Relaxed point defects in La2O3 (P-3m1)

Each is one defect in a periodic cell, named by the atoms that it adds and removes. Nearby atoms may have rearranged, and its site needn't be the most stable one. Unless it was free, the lattice is the bulk crystal's, which may come from another functional.

One La vacancy (La23O36, net moment 1 μB), relaxed in r2SCAN:
59
Lattice="7.8708 0 -6.1262 -3.9354 6.8163 -6.1262 0 0 18.3785" pbc="T T T"
O 1.894 5.691 -8.272
La 3.972 4.62 -7.61
O 3.924 6.676 -6.115
La 4.028 2.241 -4.639
La -1.882 5.545 -4.617
La 1.982 5.647 -4.627
O 5.897 1.06 -4.015
O 3.927 4.515 -3.954
O 0.014 4.473 -3.903
O -1.89 5.901 -2.281
O 4.046 2.259 -2.211
O 1.953 5.692 -2.202
O 0.052 2.25 -2.106
La 6.044 1.172 -1.668
La 2.085 1.221 -1.521
La 3.931 4.555 -1.514
La 0.013 4.511 -1.422
O -2.096 3.647 -0.23
O 2.275 3.476 -0.135
O 3.706 0.084 0.209
O 5.765 3.418 0.152
O 0.588 0.801 0.838
La 4.003 2.34 1.382
La -1.907 5.566 1.587
La 1.996 5.695 1.575
O 5.91 1.121 2.126
O 3.964 4.551 2.218
O 0.092 4.728 2.302
O 3.788 2.147 3.809
O -1.947 5.688 4.01
O 2.108 5.762 4.119
O 0.133 2.31 4.528
La 5.863 1.087 4.575
La 3.963 4.407 4.581
La 0.089 4.622 4.611
La 2.019 1.112 4.991
O 4.028 0 6.128
O 5.879 3.401 6.151
O 2.247 3.459 6.2
La -0.049 2.243 7.576
La -1.957 5.694 7.643
La 3.962 2.298 7.724
La 1.947 5.651 7.679
O 1.953 1.108 8.192
O 0.001 4.507 8.266
O 5.927 1.163 8.393
O 3.976 4.583 8.363
O -0.039 2.249 10.034
O 3.906 2.272 10.124
O -1.953 5.7 10.132
La 1.941 1.143 10.735
La -0.002 4.484 10.727
La 5.907 1.252 10.816
O 1.865 3.417 12.223
O -3.845 6.688 12.241
O 3.924 0.007 12.27
O 0.004 0.055 12.269
La 0.042 2.222 13.786
O 2.034 1.158 14.423
